Relaxed structures: C2/c LaNbO4(110) on I41/a SrMoO4(101)

1 cell of LaNbO4(110) on 1 of SrMoO4(101), with [001] along [010]; the film is strained by +5.0% and +1.4% in the plane and −2.4% along its normal. The learned potential PET-MAD placed the film on the substrate, for up to three pairs of terminations. DFT then relaxed up to 6 Å on each side of the interface, with the rest of the substrate held and the rest of the film rigid, and the same atoms of each slab alone.

The interface (8 La, 8 Mo, 8 Nb, 64 O and 8 Sr atoms), relaxed in r2SCAN+rVV10:
96
Lattice="5.3917 0 0 2.6959 6.5289 0 0 0 51.2" pbc="T T F"
O 7.036 6.128 6.632
Sr 2.756 1.499 6.934
O 3.316 3.852 7.009
O 6.064 2.803 7.544
Mo 2.7 5.306 7.775
O 4.093 6.385 8.098
O 4.121 1.33 8.919
Mo 5.401 2.548 9.145
O 7.281 4.925 9.322
O 4.631 3.967 9.886
O 1.332 1.981 10.189
Sr 5.389 6.34 10.348
Sr 2.696 3.671 11.568
O 4.12 1.541 11.697
O 3.457 6.074 12.042
O 6.153 5.152 12.46
Mo 5.392 0.963 12.795
O 1.272 2.17 13.084
O 4.12 3.577 13.734
Mo 5.392 4.784 14.023
O 4.63 0.596 14.358
O 4.63 6.202 14.777
O 6.663 4.206 15.121
Sr 2.696 2.076 15.251
Sr 2.696 5.897 16.478
O 4.12 3.768 16.608
O 0.761 1.772 16.952
O 3.457 0.849 17.37
Mo 5.392 3.189 17.706
O 6.663 4.396 17.995
O 4.12 5.803 18.645
Mo 2.696 0.482 18.933
O 4.63 2.822 19.269
O 1.935 1.899 19.687
O 6.662 6.433 20.026
Sr 2.696 4.302 20.159
Sr 5.387 1.594 21.385
O 4.116 5.987 21.52
O 6.14 4.006 21.841
O 3.446 3.08 22.292
Mo 5.392 5.416 22.611
O 3.963 0.092 22.895
O 1.449 1.49 23.504
Mo 2.69 2.702 23.848
O 4.638 5.031 24.178
O 1.906 4.128 24.567
O 4.006 2.177 24.929
Sr 0.027 0.027 25.088
O 1.439 1.77 26.299
La 5.418 3.865 26.34
O 6.225 6.173 26.724
O 3.563 5.323 27.098
Nb 2.709 1.133 27.486
O 4.06 2.395 27.791
O 6.769 3.738 28.368
Nb 2.688 5.029 28.707
O 1.826 0.817 29.108
O 7.219 6.487 29.513
O 4.042 4.454 29.842
La 5.388 2.318 29.918
La 5.339 6.147 31.131
O 6.766 3.979 31.23
O 3.639 1.962 31.63
O 0.899 1.219 31.942
Nb 2.622 3.353 32.453
O 3.867 4.71 32.679
O 6.621 6.225 33.237
Nb 5.16 1.06 33.468
O 1.494 3.193 33.979
O 4.145 2.45 34.3
O 1.016 0.428 34.687
La 5.113 4.807 34.785
La 2.324 2.073 36.003
O 6.423 6.452 36.098
O 3.295 4.435 36.497
O 5.947 3.691 36.809
Nb 7.67 5.826 37.32
O 0.828 0.654 37.546
O 3.582 2.168 38.105
Nb 4.816 3.532 38.336
O 6.542 5.666 38.847
O 3.802 4.922 39.167
O 6.064 2.901 39.554
La 2.073 0.75 39.652
O 3.36 2.442 40.937
La 2.044 4.603 40.858
O 0.172 0.389 41.21
O 5.588 6.022 41.748
Nb 4.741 1.861 42.035
O 6.154 3.077 42.333
O 3.242 4.556 43.075
Nb 4.726 5.69 43.396
O 3.972 1.73 43.677
O 1.38 0.715 44.145
La 1.971 2.943 44.262
O 5.791 4.778 44.574

The slab of I41/a SrMoO4(101) alone (8 Mo, 32 O and 8 Sr atoms), relaxed in r2SCAN+rVV10:
48
Lattice="5.3917 0 0 2.6959 6.5289 0 0 0 32" pbc="T T F"
O 7.036 6.128 6.763
Sr 2.756 1.499 7.064
O 3.316 3.852 7.139
O 6.064 2.803 7.675
Mo 2.7 5.306 7.906
O 4.093 6.385 8.228
O 4.121 1.33 9.049
Mo 5.401 2.548 9.275
O 7.281 4.925 9.452
O 4.631 3.967 10.016
O 1.332 1.981 10.32
Sr 5.389 6.34 10.478
Sr 2.696 3.671 11.698
O 4.12 1.541 11.828
O 3.457 6.074 12.172
O 6.153 5.152 12.59
Mo 5.392 0.963 12.926
O 1.272 2.17 13.214
O 4.12 3.577 13.865
Mo 5.392 4.784 14.153
O 4.63 0.596 14.489
O 4.63 6.202 14.907
O 6.663 4.206 15.252
Sr 2.696 2.076 15.381
Sr 2.696 5.897 16.609
O 4.12 3.768 16.738
O 0.761 1.772 17.083
O 3.457 0.849 17.501
Mo 5.392 3.189 17.836
O 6.663 4.396 18.125
O 4.12 5.803 18.775
Mo 2.696 0.482 19.064
O 4.63 2.822 19.399
O 1.935 1.899 19.818
O 6.659 6.426 20.15
Sr 2.699 4.289 20.324
Sr 5.393 1.625 21.507
O 4.057 5.986 21.685
O 6.15 3.997 21.986
O 3.507 3.041 22.549
Mo 5.381 5.417 22.725
O 3.97 0.103 22.941
O 1.292 1.585 23.764
Mo 2.689 2.658 24.091
O 4.726 5.168 24.329
O 2.077 4.115 24.855
Sr 8.029 6.468 24.928
O 3.737 1.83 25.237

The strained slab of C2/c LaNbO4(110) alone (8 La, 8 Nb and 32 O atoms), relaxed in r2SCAN+rVV10:
48
Lattice="5.3917 0 0 2.6959 6.5289 0 0 0 32" pbc="T T F"
O 1.628 2.052 6.802
La 5.47 3.928 7.136
O 6.084 6.162 7.29
O 3.472 5.199 7.679
Nb 2.687 1.18 8.015
O 4.143 2.353 8.328
O 6.736 3.773 9.047
Nb 2.694 5.066 9.32
O 1.766 0.827 9.632
O 7.191 6.516 10.128
O 4.059 4.463 10.43
La 5.371 2.299 10.541
La 5.335 6.154 11.722
O 6.755 3.979 11.842
O 3.628 1.962 12.241
O 0.888 1.218 12.553
Nb 2.611 3.353 13.064
O 3.856 4.71 13.29
O 6.61 6.224 13.849
Nb 5.149 1.059 14.08
O 1.483 3.193 14.591
O 4.134 2.449 14.911
O 1.005 0.428 15.298
La 5.102 4.806 15.396
La 2.313 2.072 16.614
O 6.412 6.451 16.709
O 3.284 4.434 17.109
O 5.936 3.691 17.421
Nb 7.659 5.825 17.932
O 0.817 0.653 18.158
O 3.571 2.168 18.717
Nb 4.805 3.531 18.947
O 6.531 5.665 19.458
O 3.791 4.921 19.779
O 6.053 2.9 20.166
La 2.062 0.75 20.264
O 3.349 2.441 21.548
La 2.033 4.603 21.469
O 0.161 0.389 21.822
O 5.577 6.021 22.36
Nb 4.73 1.86 22.647
O 6.143 3.076 22.945
O 3.231 4.556 23.687
Nb 4.715 5.69 24.008
O 3.961 1.729 24.289
O 1.369 0.714 24.756
La 1.96 2.943 24.874
O 5.78 4.778 25.186
